Relaxed point defects in HfSnO4 (P2/c)

Each is one defect in a periodic cell, named by the atoms that it adds and removes. Nearby atoms may have rearranged, and its site needn't be the most stable one. Unless it was free, the lattice is the bulk crystal's, which may come from another functional.

One O vacancy (Hf16O63Sn16, charge +2), loosely relaxed in r2SCAN:
95
Lattice="9.6582 -5.7394 0.1359 -9.6582 -5.7394 -0.1359 -0.0562 -5.7394 -10.4689" pbc="T T T"
O -1.37 -14.974 -10.094
O -5.986 -12.095 -10.122
O -1.145 -12.091 -10.062
O -1.401 -9.257 -10.083
O -1.223 -6.429 -10.125
O 3.744 -12.025 -10.038
O -6.35 -9.269 -10.02
O 3.464 -9.219 -10.024
Sn -2.442 -13.373 -9.182
Sn 2.452 -13.224 -9.195
Hf 9.398 -10.713 -9.163
Hf -4.899 -10.525 -9.222
Hf -0.063 -10.484 -9.168
Sn -2.532 -7.721 -9.188
Hf 4.823 -10.429 -9.109
Sn 2.358 -7.648 -9.132
O 1.039 -12.16 -8.266
O -3.791 -12.1 -8.321
O -3.603 -9.251 -8.271
O 1.053 -6.291 -8.288
O 5.858 -12.108 -8.219
O 1.258 -9.223 -8.23
O 6.134 -9.217 -8.15
O -6.301 -8.031 -7.557
O -1.28 -13.754 -7.484
O -5.995 -10.875 -7.49
O -1.358 -7.976 -7.497
O -1.107 -5.105 -7.454
O -1.123 -10.869 -7.437
O 3.684 -10.873 -7.415
O 3.477 -7.987 -7.412
Sn -2.445 -9.572 -6.575
Hf -4.865 -6.702 -6.621
Hf -0.03 -12.45 -6.505
Sn -7.137 -9.612 -6.459
Sn 2.39 -9.562 -6.513
Hf 4.805 -6.759 -6.46
Hf -0.025 -6.746 -6.547
Sn 7.231 -9.575 -6.434
O -3.768 -10.862 -5.729
O -3.541 -7.966 -5.71
O 1.076 -5.099 -5.676
O 1.314 -13.77 -5.638
O 1.074 -10.854 -5.644
O 5.877 -10.864 -5.602
O 1.293 -7.977 -5.609
O 6.141 -7.989 -5.558
O -1.339 -9.21 -4.867
O -5.956 -6.343 -4.908
O -1.326 -3.501 -4.854
O -1.107 -12.093 -4.804
O -6.081 -9.175 -4.834
O 3.5 -9.214 -4.784
O -1.101 -6.342 -4.845
O 3.709 -6.335 -4.752
Hf -4.784 -10.509 -3.973
Sn -7.242 -7.617 -4.002
Sn -2.438 -7.619 -3.981
Hf 4.801 -10.49 -3.852
Hf -0.023 -10.445 -3.93
Sn 2.408 -7.645 -3.875
Hf -0.014 -4.753 -3.912
Sn 7.243 -7.669 -3.836
O 1.084 -12.079 -3.06
O -3.511 -9.21 -3.079
O -3.756 -6.348 -3.098
O 1.297 -9.213 -2.971
O 5.947 -6.36 -2.976
O 1.088 -6.347 -3.024
O 1.311 -3.475 -3.007
O 6.126 -9.229 -2.941
O -6.167 -7.962 -2.277
O -1.317 -7.97 -2.256
O -5.939 -5.102 -2.258
O -1.087 -10.859 -2.206
O -1.092 -5.121 -2.2
O -1.334 -2.274 -2.242
O 3.485 -7.971 -2.108
O 3.754 -5.112 -2.144
Sn -2.411 -9.539 -1.367
Hf -4.83 -6.728 -1.37
Sn -2.438 -3.852 -1.352
Hf 0.021 -1.037 -1.406
Hf -0.006 -6.727 -1.308
Hf 4.87 -6.71 -1.277
Sn 2.422 -3.835 -1.278
Sn 2.388 -9.575 -1.244
O -3.766 -5.107 -0.469
O 1.061 -10.886 -0.411
O -3.507 -7.978 -0.434
O 1.12 -5.139 -0.394
O 5.957 -5.105 -0.355
O 1.293 -2.255 -0.381
O 1.283 -8.004 -0.294
O 6.1 -8.023 -0.312

One Hf vacancy (Hf15O64Sn16, charge -4), loosely relaxed in r2SCAN:
95
Lattice="9.6582 -5.7394 0.1359 -9.6582 -5.7394 -0.1359 -0.0562 -5.7394 -10.4689" pbc="T T T"
O -1.238 -14.53 -10.419
O -5.926 -12.116 -10.134
O -6.237 -9.27 -10.09
O -1.405 -9.226 -10.084
O -1.32 -6.405 -10.13
O 3.692 -12.124 -9.988
O -1.21 -11.968 -10.005
O 3.443 -9.276 -10.017
Sn -2.446 -13.407 -9.23
Hf -4.879 -10.511 -9.228
Hf -0.047 -10.42 -9.163
Sn -2.486 -7.642 -9.178
Sn 2.351 -13.408 -9.095
Hf 4.783 -10.511 -9.097
Sn 2.391 -7.642 -9.147
O -3.788 -12.124 -8.337
O 1.114 -11.969 -8.321
O -3.537 -9.277 -8.308
O 5.831 -12.116 -8.191
O 6.142 -9.27 -8.236
O 1.311 -9.228 -8.242
O 1.225 -6.406 -8.195
O 1.144 -14.53 -7.904
O -5.944 -10.842 -7.484
O -6.098 -7.983 -7.519
O -1.32 -8.038 -7.5
O -1.444 -13.663 -7.449
O -1.08 -10.89 -7.442
O 3.702 -10.841 -7.36
O 3.551 -8.022 -7.411
O -1.257 -5.192 -7.32
Hf 0.093 -12.614 -6.678
Hf -0.03 -6.568 -6.732
Sn -2.397 -9.607 -6.601
Sn -7.297 -9.548 -6.631
Hf -4.872 -6.703 -6.583
Sn 7.234 -9.566 -6.458
Sn 2.36 -9.536 -6.51
Hf 4.801 -6.736 -6.47
O -3.758 -10.864 -5.718
O 1.1 -10.902 -5.693
O -3.523 -7.99 -5.738
O 5.866 -10.829 -5.574
O -8.336 -7.966 -5.63
O 1.274 -7.974 -5.631
O 1.094 -5.118 -5.594
O 6.113 -7.999 -5.535
O -1.072 -12.159 -4.916
O -1.36 -9.309 -4.858
O -6.147 -9.241 -4.9
O -5.942 -6.371 -4.852
O 3.477 -9.232 -4.78
O -1.08 -6.396 -4.815
O -1.329 -3.531 -4.822
O 3.707 -6.386 -4.745
Hf 0.003 -10.592 -3.972
Hf -4.849 -10.512 -3.997
Sn -7.271 -7.662 -3.959
Sn -2.426 -7.661 -4.034
Hf 4.81 -10.463 -3.86
Sn 2.323 -7.656 -3.894
Hf -0.041 -4.853 -3.885
Sn 7.296 -7.656 -3.826
O -3.548 -9.242 -3.092
O -3.756 -6.372 -3.14
O 1.041 -12.137 -3.042
O 1.291 -9.272 -3.036
O 5.912 -6.386 -2.975
O 1.323 -3.571 -2.998
O 6.143 -9.233 -2.94
O 1.032 -6.42 -2.94
O -1.361 -7.965 -2.362
O -1.132 -10.856 -2.262
O -6.175 -7.988 -2.253
O -5.904 -5.089 -2.282
O 3.505 -7.997 -2.185
O -1.137 -5.162 -2.163
O -1.313 -2.233 -2.225
O 3.721 -5.124 -2.138
Sn -2.399 -9.547 -1.36
Hf -4.825 -6.701 -1.408
Sn 2.385 -9.567 -1.263
Hf 4.818 -6.736 -1.25
Sn 2.36 -3.868 -1.255
Sn -2.399 -3.796 -1.346
Hf -0.132 -6.874 -1.177
Hf -0.008 -0.828 -1.124
O 1.219 -10.933 -0.536
O -3.599 -7.983 -0.473
O -3.74 -5.1 -0.495
O 1.404 -7.925 -0.405
O 1.043 -5.15 -0.413
O 5.906 -5.103 -0.371
O 1.282 -2.299 -0.356
O 6.069 -8.021 -0.309

One Hf vacancy (Hf15O64Sn16, charge -3, atomic moments summing to 0.8 μB), loosely relaxed in r2SCAN:
95
Lattice="9.6582 -5.7394 0.1359 -9.6582 -5.7394 -0.1359 -0.0562 -5.7394 -10.4689" pbc="T T T"
O -1.234 -14.55 -10.413
O -5.933 -12.116 -10.138
O -6.247 -9.276 -10.093
O -1.398 -9.22 -10.089
O -1.319 -6.403 -10.112
O 3.694 -12.129 -9.987
O -1.208 -11.973 -10.013
O 3.444 -9.28 -10.019
Sn -2.446 -13.404 -9.232
Hf -4.881 -10.516 -9.226
Hf -0.047 -10.426 -9.162
Sn -2.495 -7.657 -9.169
Sn 2.401 -7.657 -9.155
Sn 2.349 -13.406 -9.091
Hf 4.784 -10.518 -9.098
O -3.791 -12.128 -8.339
O 1.114 -11.97 -8.313
O -3.538 -9.282 -8.305
O 5.838 -12.117 -8.187
O 6.151 -9.276 -8.234
O 1.303 -9.22 -8.237
O 1.224 -6.402 -8.213
O 1.139 -14.544 -7.908
O -5.951 -10.842 -7.486
O -6.102 -7.982 -7.52
O -1.315 -8.037 -7.497
O -1.441 -13.67 -7.449
O -1.082 -10.894 -7.44
O 3.705 -10.843 -7.361
O 3.541 -8.02 -7.412
O -1.265 -5.214 -7.293
Hf 0.089 -12.607 -6.668
Hf 0.011 -6.616 -6.719
Sn -2.399 -9.61 -6.596
Sn -7.294 -9.544 -6.629
Hf -4.873 -6.706 -6.582
Sn 2.364 -9.548 -6.511
Hf 4.793 -6.728 -6.471
Sn 7.213 -9.543 -6.45
O -3.758 -10.865 -5.717
O 1.095 -10.899 -5.681
O -3.522 -7.99 -5.737
O 5.872 -10.828 -5.576
O -8.339 -7.963 -5.625
O 1.273 -7.977 -5.631
O 1.091 -5.122 -5.607
O 6.103 -7.989 -5.53
O -1.064 -12.156 -4.898
O -1.358 -9.3 -4.854
O -6.147 -9.234 -4.901
O -5.941 -6.363 -4.851
O 3.476 -9.226 -4.782
O -1.093 -6.384 -4.845
O -1.335 -3.527 -4.832
O 3.701 -6.378 -4.747
Hf -0.005 -10.575 -3.965
Hf -4.849 -10.509 -3.997
Sn -7.263 -7.655 -3.959
Sn -2.433 -7.655 -4.031
Hf 4.81 -10.457 -3.861
Sn 2.332 -7.651 -3.894
Hf -0.033 -4.833 -3.892
Sn 7.286 -7.65 -3.828
O -3.549 -9.235 -3.092
O -3.756 -6.363 -3.14
O 1.053 -12.125 -3.011
O 1.296 -9.268 -3.027
O 1.024 -6.416 -2.961
O 5.917 -6.377 -2.974
O 1.321 -3.562 -3
O 6.144 -9.227 -2.938
O -1.359 -7.962 -2.362
O -6.174 -7.988 -2.253
O -5.91 -5.088 -2.279
O -1.129 -10.862 -2.249
O 3.514 -7.987 -2.19
O -1.133 -5.158 -2.175
O -1.313 -2.237 -2.227
O 3.72 -5.124 -2.139
Sn -2.404 -9.546 -1.365
Hf -4.822 -6.704 -1.407
Sn 2.406 -9.542 -1.273
Sn 2.362 -3.87 -1.259
Sn -2.403 -3.808 -1.345
Hf -0.124 -6.863 -1.19
Hf 4.826 -6.728 -1.249
Hf -0.05 -0.879 -1.138
O 1.224 -10.953 -0.564
O -3.591 -7.983 -0.471
O -3.742 -5.103 -0.493
O 1.401 -7.932 -0.406
O 1.045 -5.153 -0.416
O 5.912 -5.103 -0.369
O 1.278 -2.297 -0.359
O 6.078 -8.02 -0.308

One Sn vacancy (Hf16O64Sn15, charge -4), loosely relaxed in r2SCAN:
95
Lattice="9.6582 -5.7394 0.1359 -9.6582 -5.7394 -0.1359 -0.0562 -5.7394 -10.4689" pbc="T T T"
O -6.084 -9.32 -10.28
O -1.404 -14.972 -10.082
O -5.965 -12.114 -10.107
O -1.181 -12.096 -10.06
O 3.762 -11.999 -10.068
O -1.352 -9.232 -10.078
O -1.139 -6.364 -10.055
O 3.459 -9.212 -10.014
Hf 0.006 -16.15 -9.164
Sn -2.49 -13.396 -9.2
Hf -4.932 -10.41 -9.226
Sn -2.435 -7.656 -9.192
Hf -0.008 -10.58 -9.108
Hf 4.739 -10.58 -9.148
Sn 2.367 -7.646 -9.128
O -3.787 -12.104 -8.338
O -3.521 -9.232 -8.311
O 1.038 -6.376 -8.285
O 5.913 -12.096 -8.197
O 0.97 -11.999 -8.188
O 1.273 -9.213 -8.243
O 6.085 -9.233 -8.179
O 1.159 -15.062 -8.113
O -1.388 -13.715 -7.47
O -5.98 -10.896 -7.511
O -1.157 -5.13 -7.453
O -1.183 -10.839 -7.402
O 3.721 -10.834 -7.352
O -1.347 -7.966 -7.443
O 3.464 -7.977 -7.398
O -5.996 -8.118 -7.324
Sn -7.275 -9.505 -6.701
Hf 0.01 -12.488 -6.607
Sn -2.46 -9.545 -6.564
Hf -4.896 -6.739 -6.647
Hf -0.024 -6.674 -6.561
Sn 2.373 -9.577 -6.53
Sn 7.194 -9.562 -6.465
Hf 4.789 -6.711 -6.503
O -3.788 -10.842 -5.725
O -3.521 -7.961 -5.672
O 1.282 -13.717 -5.568
O 1.073 -10.854 -5.643
O 1.285 -7.974 -5.647
O 6.109 -7.97 -5.552
O 1.075 -5.111 -5.637
O 5.919 -10.835 -5.541
O -5.939 -6.365 -4.868
O -1.342 -3.494 -4.862
O -1.125 -12.097 -4.819
O -6.221 -9.302 -4.839
O -1.338 -9.235 -4.832
O 3.501 -9.236 -4.82
O -1.112 -6.354 -4.826
O 3.714 -6.388 -4.759
Hf -4.856 -10.522 -3.983
Sn -7.249 -7.671 -4.016
Sn -2.435 -7.635 -3.962
Hf -0.015 -10.522 -3.94
Hf 4.8 -10.486 -3.859
Sn 2.379 -7.671 -3.907
Hf -0.012 -4.747 -3.929
Sn 7.223 -7.646 -3.826
O 1.352 -9.303 -3.084
O -3.531 -9.237 -3.092
O -3.759 -6.355 -3.097
O 1.068 -6.366 -3.056
O 1.074 -12.127 -3.029
O 5.912 -6.358 -2.969
O 1.286 -3.497 -2.967
O 6.132 -9.235 -2.926
O -6.156 -7.972 -2.276
O -1.349 -7.961 -2.251
O -5.944 -5.112 -2.286
O -1.081 -10.843 -2.197
O 3.506 -7.977 -2.221
O -1.132 -5.094 -2.247
O -1.322 -2.23 -2.235
O 3.715 -5.114 -2.144
Sn -2.411 -9.546 -1.36
Hf -4.846 -6.675 -1.361
Hf 0.025 -6.737 -1.277
Sn -2.406 -3.823 -1.322
Sn 2.414 -3.836 -1.258
Hf -0.001 -0.971 -1.285
Sn 2.406 -9.506 -1.222
Hf 4.777 -6.749 -1.18
O 1.127 -8.118 -0.602
O -3.523 -7.967 -0.48
O -3.713 -5.13 -0.469
O 1.111 -10.896 -0.411
O 1.067 -5.094 -0.435
O 5.971 -5.101 -0.385
O 1.324 -2.238 -0.389
O 6.176 -7.976 -0.318

One Sn vacancy (Hf16O64Sn15, charge -3, atomic moments summing to 0.8 μB), loosely relaxed in r2SCAN:
95
Lattice="9.6582 -5.7394 0.1359 -9.6582 -5.7394 -0.1359 -0.0562 -5.7394 -10.4689" pbc="T T T"
O -6.109 -9.311 -10.267
O -1.396 -14.97 -10.089
O -5.967 -12.106 -10.101
O -1.183 -12.092 -10.06
O 3.765 -12.005 -10.056
O -1.362 -9.232 -10.08
O -1.139 -6.361 -10.06
O 3.459 -9.214 -10.018
Hf -0.009 -16.17 -9.197
Sn -2.488 -13.396 -9.197
Hf -4.917 -10.43 -9.193
Sn -2.439 -7.656 -9.195
Hf -0.012 -10.563 -9.113
Hf 4.743 -10.567 -9.144
Sn 2.367 -7.648 -9.128
O -3.786 -12.101 -8.332
O -3.527 -9.231 -8.304
O 1.04 -6.369 -8.291
O 5.915 -12.094 -8.197
O 0.964 -12.006 -8.201
O 1.275 -9.216 -8.239
O 6.094 -9.234 -8.178
O 1.186 -15.052 -8.128
O -1.369 -13.722 -7.477
O -5.984 -10.903 -7.503
O -1.13 -5.112 -7.464
O -1.182 -10.837 -7.406
O 3.723 -10.839 -7.351
O -5.992 -8.133 -7.361
O -1.347 -7.961 -7.45
O 3.47 -7.98 -7.4
Sn -7.255 -9.515 -6.673
Hf 0.007 -12.479 -6.601
Sn -2.458 -9.545 -6.561
Hf -4.891 -6.739 -6.648
Hf -0.018 -6.686 -6.563
Sn 2.381 -9.576 -6.526
Sn 7.2 -9.565 -6.463
Hf 4.792 -6.723 -6.488
O -3.788 -10.844 -5.724
O -3.522 -7.959 -5.674
O 1.295 -13.715 -5.586
O 1.074 -10.853 -5.648
O 1.291 -7.971 -5.647
O 6.117 -7.975 -5.554
O 1.074 -5.104 -5.646
O 5.921 -10.842 -5.547
O -5.937 -6.367 -4.875
O -1.34 -3.494 -4.863
O -1.125 -12.098 -4.82
O -6.212 -9.294 -4.837
O -1.339 -9.229 -4.834
O 3.504 -9.232 -4.813
O -1.109 -6.351 -4.834
O 3.714 -6.385 -4.755
Hf -4.849 -10.52 -3.98
Sn -7.251 -7.666 -4.018
Sn -2.435 -7.628 -3.962
Hf -0.022 -10.521 -3.944
Hf 4.804 -10.49 -3.862
Sn 2.381 -7.667 -3.906
Hf -0.016 -4.749 -3.927
Sn 7.223 -7.647 -3.826
O 1.342 -9.295 -3.086
O -3.53 -9.23 -3.09
O -3.761 -6.353 -3.088
O 1.073 -12.124 -3.032
O 1.067 -6.367 -3.049
O 5.912 -6.359 -2.968
O 1.284 -3.493 -2.973
O 6.127 -9.234 -2.925
O -6.162 -7.97 -2.276
O -5.943 -5.105 -2.277
O -1.081 -10.844 -2.198
O -1.348 -7.958 -2.25
O 3.489 -7.973 -2.2
O -1.133 -5.101 -2.24
O -1.33 -2.234 -2.234
O 3.715 -5.113 -2.141
Sn -2.412 -9.545 -1.363
Hf -4.853 -6.687 -1.359
Sn 2.386 -9.518 -1.251
Hf 0.02 -6.736 -1.277
Sn -2.412 -3.824 -1.326
Sn 2.407 -3.837 -1.261
Hf -0.004 -0.984 -1.298
Hf 4.78 -6.739 -1.184
O 1.12 -8.136 -0.564
O -3.521 -7.961 -0.473
O -3.738 -5.111 -0.457
O 1.115 -10.903 -0.419
O 1.065 -5.1 -0.436
O 5.971 -5.098 -0.381
O 1.318 -2.242 -0.386
O 6.158 -7.982 -0.312

One interstitial O atom (Hf16O65Sn16, charge -2), loosely relaxed in r2SCAN:
97
Lattice="9.6582 -5.7394 0.1359 -9.6582 -5.7394 -0.1359 -0.0562 -5.7394 -10.4689" pbc="T T T"
O -1.447 -14.997 -10.219
O -6.165 -9.199 -10.152
O -6.014 -12.07 -10.139
O -1.161 -12.095 -10.091
O 3.653 -12.093 -9.958
O -1.359 -9.233 -10.016
O 3.427 -9.221 -9.977
O -1.168 -6.315 -9.995
Sn -2.468 -13.418 -9.254
Hf -4.908 -10.521 -9.177
Hf -0.146 -16.072 -9.068
Sn 2.349 -13.391 -9.066
Hf -0.036 -10.552 -9.136
Hf 4.745 -10.49 -9.076
Sn -2.463 -7.635 -9.148
Sn 2.361 -7.607 -9.071
O -3.806 -12.15 -8.387
O -3.567 -9.245 -8.281
O 1.42 -15.083 -8.246
O 0.985 -12.139 -8.211
O 5.848 -12.089 -8.192
O 1.241 -9.23 -8.238
O 1.007 -6.336 -8.239
O 6.055 -9.197 -8.134
O -0.994 -14.115 -7.901
O -6.179 -7.996 -7.499
O -5.903 -10.918 -7.436
O -1.198 -10.906 -7.441
O 3.663 -10.862 -7.36
O -1.377 -8.007 -7.425
O -1.207 -5.175 -7.394
O 3.472 -8 -7.334
Sn -7.248 -9.611 -6.614
Sn -2.479 -9.587 -6.553
Hf -4.88 -6.715 -6.579
Hf -0.319 -12.584 -6.516
Sn 2.292 -9.609 -6.508
Hf -0.06 -6.717 -6.539
Sn 7.193 -9.511 -6.431
Hf 5.011 -6.89 -6.391
O -2.471 -13.125 -6.304
O -3.786 -10.883 -5.674
O 0.943 -10.909 -5.694
O -3.572 -8.006 -5.69
O 1.218 -13.747 -5.627
O 5.938 -10.926 -5.606
O 1.217 -8 -5.604
O 1.05 -5.126 -5.626
O 5.493 -8.474 -5.028
O -6.2 -9.225 -4.884
O -5.943 -6.339 -4.885
O -1.382 -9.247 -4.829
O -1.117 -6.359 -4.792
O 3.704 -6.392 -4.759
O -1.383 -3.529 -4.815
O 3.18 -9.413 -4.686
O -1.022 -12.13 -4.614
Hf -4.919 -10.529 -3.982
Sn -7.305 -7.597 -4.047
Sn -2.479 -7.62 -3.976
Hf -0.006 -10.482 -3.924
Hf 4.855 -10.301 -3.944
Sn 2.361 -7.664 -3.898
Hf -0.021 -4.743 -3.902
Sn 7.155 -7.674 -3.848
O -3.587 -9.224 -3.112
O -3.769 -6.298 -3.138
O 1.082 -6.338 -3.026
O 1.289 -3.466 -2.992
O 1.13 -12.026 -2.948
O 1.199 -9.148 -2.89
O 5.882 -6.351 -2.927
O 6.158 -9.24 -2.774
O -6.181 -7.936 -2.299
O -1.389 -7.938 -2.25
O -5.909 -5.03 -2.29
O -1.128 -10.829 -2.2
O 3.482 -7.964 -2.168
O -1.074 -5.103 -2.171
O -1.326 -2.211 -2.191
O 3.693 -5.102 -2.102
Sn -2.499 -9.563 -1.409
Hf -4.852 -6.628 -1.426
Hf -0.008 -6.751 -1.327
Sn -2.382 -3.811 -1.271
Sn 2.388 -3.768 -1.252
Hf -0.039 -0.914 -1.257
Sn 2.389 -9.562 -1.24
Hf 4.804 -6.744 -1.207
O -3.571 -7.962 -0.494
O -3.731 -5.106 -0.435
O 1.087 -5.107 -0.402
O 1.303 -2.195 -0.352
O 1.035 -10.787 -0.339
O 1.301 -7.963 -0.324
O 6.155 -7.944 -0.264
O 5.862 -5.098 -0.342

One interstitial O atom (Hf16O65Sn16, charge -1, atomic moments summing to 0.9 μB), loosely relaxed in r2SCAN:
97
Lattice="9.6582 -5.7394 0.1359 -9.6582 -5.7394 -0.1359 -0.0562 -5.7394 -10.4689" pbc="T T T"
O -1.387 -14.98 -10.134
O -5.989 -12.094 -10.14
O -1.148 -12.111 -10.07
O -6.169 -9.233 -10.129
O -1.369 -9.244 -10.057
O 3.692 -12.103 -9.97
O 3.438 -9.242 -9.994
O -1.141 -6.35 -10.041
Sn -2.477 -13.396 -9.206
Hf -4.888 -10.547 -9.17
Hf -0.059 -10.534 -9.154
Sn -2.456 -7.657 -9.178
Hf -0.06 -16.181 -9.144
Sn 2.387 -13.395 -9.082
Hf 4.777 -10.487 -9.083
Sn 2.355 -7.633 -9.122
O -3.816 -12.156 -8.313
O -3.559 -9.251 -8.294
O 1.233 -9.234 -8.252
O 1.027 -6.352 -8.268
O 1.329 -15.011 -8.218
O 1.054 -12.103 -8.23
O 5.876 -12.098 -8.203
O 6.1 -9.236 -8.147
O -1.196 -13.843 -7.63
O -5.958 -10.905 -7.462
O -6.163 -7.991 -7.507
O -1.188 -10.914 -7.442
O 3.697 -10.846 -7.351
O -1.366 -7.998 -7.446
O 3.419 -7.997 -7.389
O -1.14 -5.141 -7.445
Sn -7.253 -9.59 -6.613
Sn -2.466 -9.592 -6.558
Hf -4.846 -6.716 -6.594
Hf -0.084 -12.501 -6.525
Sn 2.315 -9.584 -6.53
Hf -0.05 -6.718 -6.545
Sn 7.259 -9.554 -6.449
Hf 4.807 -6.846 -6.366
O 6.632 -7.669 -5.764
O -3.807 -10.855 -5.69
O 0.971 -10.862 -5.709
O -3.547 -7.995 -5.689
O 1.298 -13.71 -5.615
O 5.972 -10.888 -5.589
O 1.247 -7.969 -5.616
O 1.044 -5.107 -5.642
O 4.819 -8.564 -5.109
O -6.168 -9.2 -4.897
O -5.909 -6.347 -4.892
O -1.359 -9.234 -4.832
O -1.107 -6.355 -4.808
O -1.309 -3.5 -4.835
O -1.031 -12.086 -4.734
O 3.605 -6.289 -4.735
O 2.995 -9.53 -4.579
Hf -4.879 -10.486 -3.987
Sn -7.249 -7.607 -4.025
Sn -2.462 -7.616 -3.968
Hf 0.018 -10.446 -3.922
Hf 4.798 -10.35 -3.942
Sn 2.348 -7.652 -3.876
Hf -0.006 -4.747 -3.903
Sn 7.278 -7.627 -3.789
O -3.554 -9.215 -3.08
O -3.754 -6.297 -3.125
O 1.13 -12.03 -3.003
O 5.896 -6.364 -2.971
O 1.084 -6.329 -3.008
O 1.311 -3.467 -3
O 6.194 -9.216 -2.911
O 1.153 -9.108 -2.833
O -6.156 -7.954 -2.29
O -5.897 -5.048 -2.274
O -1.113 -10.842 -2.216
O 3.506 -7.972 -2.176
O -1.378 -7.939 -2.233
O -1.08 -5.116 -2.18
O -1.288 -2.233 -2.2
O 3.723 -5.107 -2.107
Sn -2.445 -9.55 -1.367
Hf -4.827 -6.659 -1.417
Hf 0.006 -6.762 -1.309
Sn -2.403 -3.834 -1.318
Sn 2.401 -3.805 -1.265
Hf 0.002 -0.938 -1.294
Sn 2.422 -9.548 -1.246
Hf 4.825 -6.721 -1.231
O -3.541 -7.969 -0.461
O 1.092 -10.832 -0.383
O -3.723 -5.112 -0.445
O 1.087 -5.115 -0.406
O 1.314 -2.22 -0.386
O 1.332 -7.967 -0.32
O 6.168 -7.96 -0.317
O 5.908 -5.106 -0.347

One interstitial Hf atom (Hf17O64Sn16, charge +4), loosely relaxed in r2SCAN:
97
Lattice="9.6582 -5.7394 0.1359 -9.6582 -5.7394 -0.1359 -0.0562 -5.7394 -10.4689" pbc="T T T"
O -6.21 -9.187 -10.171
O -1.357 -14.933 -10.063
O -5.957 -12.073 -10.122
O -1.169 -12.04 -10.146
O -1.335 -9.154 -10.06
O 3.659 -12.066 -9.971
O 3.485 -9.193 -9.982
O -1.171 -6.308 -10.049
Hf -4.878 -10.457 -9.261
Sn -2.459 -13.319 -9.238
Hf -0.043 -10.484 -9.184
Sn -2.473 -7.579 -9.156
Hf -0.054 -16.195 -9.135
Sn 2.364 -13.363 -9.13
Hf 4.769 -10.483 -9.075
Sn 2.363 -7.597 -9.131
O 1.068 -12.067 -8.289
O -3.763 -12.05 -8.346
O -3.572 -9.196 -8.335
O 1.241 -9.194 -8.28
O 1.023 -6.334 -8.275
O 1.281 -14.928 -8.227
O 6.066 -9.157 -8.199
O 5.894 -12.04 -8.112
O -1.328 -13.701 -7.515
O -1.117 -10.904 -7.474
O -5.929 -10.836 -7.532
O -1.378 -8.002 -7.457
O -6.195 -7.922 -7.498
O 3.433 -7.948 -7.415
O -1.155 -5.103 -7.396
O 3.736 -10.827 -7.313
Sn -2.474 -9.646 -6.665
Sn -7.222 -9.546 -6.681
Hf 0.019 -12.48 -6.569
Sn 2.315 -9.553 -6.593
Sn 7.196 -9.468 -6.562
Hf -0.039 -6.761 -6.61
Hf -4.871 -6.713 -6.59
Hf 4.786 -6.724 -6.515
O -3.779 -10.875 -5.702
O 1.113 -10.908 -5.663
O -3.544 -8.013 -5.673
O 1.149 -5.169 -5.717
O -8.443 -8.118 -5.637
O 1.205 -8.005 -5.625
O 6.162 -7.968 -5.547
O 5.925 -10.772 -5.412
O -1.323 -9.404 -4.941
O -6.186 -9.224 -4.899
O 3.423 -9.119 -4.916
O -5.965 -6.27 -4.852
O -1.058 -12.166 -4.84
O -1.143 -6.454 -4.792
O 3.678 -6.358 -4.789
O -1.356 -3.647 -4.807
Hf -4.915 -10.561 -4.002
Sn -2.437 -8.07 -3.963
Sn -7.215 -7.617 -3.989
Hf -2.438 -5.22 -3.96
Hf 0.396 -4.596 -4.005
Hf 0.038 -10.561 -3.924
Sn 2.339 -7.617 -3.937
Hf 4.387 -10.33 -3.785
Sn 7.22 -7.564 -3.827
O -3.731 -6.459 -3.133
O 1.088 -6.274 -3.072
O 1.103 -12.098 -3.002
O -3.552 -9.405 -2.986
O 6.14 -9.385 -2.983
O 1.314 -9.227 -3.029
O 5.84 -6.427 -2.95
O 1.362 -3.383 -2.879
O -1.143 -5.033 -2.374
O 3.57 -8.123 -2.293
O -6.081 -8.004 -2.3
O -1.33 -8.012 -2.254
O -1.096 -10.874 -2.223
O -6.022 -5.17 -2.209
O -1.38 -2.227 -2.243
O 3.67 -5.17 -2.127
Sn -2.402 -9.644 -1.263
Hf -4.835 -6.761 -1.316
Hf -0.005 -6.716 -1.333
Hf -0.005 -0.984 -1.275
Sn 2.349 -9.548 -1.245
Hf 4.764 -6.742 -1.222
Sn 2.466 -3.815 -1.199
Sn -2.411 -3.728 -1.225
O -3.499 -8.003 -0.468
O -3.72 -5.103 -0.53
O 1.047 -5.089 -0.477
O 1.054 -10.837 -0.394
O 1.322 -7.924 -0.428
O 1.349 -2.21 -0.379
O 6.112 -7.961 -0.274
O 5.9 -5.165 -0.317
